Relaxed point defects in CuNi2Te4 (Fd-3m)

Each is one defect in a periodic cell, named by the atoms that it adds and removes. Nearby atoms may have rearranged, and its site needn't be the most stable one. Unless it was free, the lattice is the bulk crystal's, which may come from another functional.

One Te vacancy (Cu8Ni16Te31), relaxed in r2SCAN:
55
Lattice="0 0 10.8047 0 -10.8047 0 10.8047 0 0" pbc="T T T"
Ni 8.066 -8.089 0.018
Ni 10.779 -5.386 0.009
Ni 2.695 -2.716 0.018
Ni 5.398 -0.005 0.009
Te 7.967 -10.677 0.141
Te 0.108 -2.817 0.141
Te 5.483 -8.223 0.187
Te 2.561 -5.302 0.188
Cu 1.029 -9.753 1.062
Cu 6.701 -4.082 1.405
Te 5.483 -10.63 2.595
Te 8.084 -8.224 2.594
Te 0.156 -5.302 2.595
Te 2.562 -2.699 2.594
Ni 8.07 -10.8 2.729
Ni 5.538 -8.096 2.722
Ni 2.69 -5.246 2.722
Ni 10.791 -2.715 2.729
Te 5.186 -5.6 2.817
Te 8.191 -2.595 2.847
Te 10.639 -0.146 2.862
Cu 9.472 -6.722 4.095
Cu 4.063 -1.313 4.096
Te 5.185 -8 5.218
Te 2.785 -5.599 5.218
Te 10.673 -2.595 5.318
Te 8.191 -0.113 5.318
Ni 5.363 -5.423 5.393
Ni 8.085 -2.702 5.429
Ni 10.782 -0.004 5.432
Te 2.563 -10.629 5.517
Te 0.155 -8.223 5.516
Te 7.951 -5.287 5.531
Te 5.5 -2.835 5.531
Ni 2.689 -8.095 5.571
Cu 6.701 -9.412 6.733
Cu 1.373 -4.084 6.734
Te 0.108 -10.676 8.001
Te 5.497 -5.286 7.982
Te 7.979 -2.806 8.011
Ni 2.696 -10.799 8.103
Te 2.559 -8.223 8.118
Ni 10.788 -8.088 8.102
Ni 8.083 -5.389 8.116
Ni 5.396 -2.701 8.116
Te 8.188 -7.971 8.223
Te 10.671 -5.5 8.222
Te 2.814 -2.595 8.223
Te 5.285 -0.113 8.222
Cu 4.061 -6.722 9.504
Cu 9.45 -1.335 9.482
Te 10.635 -7.954 10.671
Te 8.188 -5.5 10.705
Te 5.284 -2.595 10.704
Te 2.829 -0.146 10.672
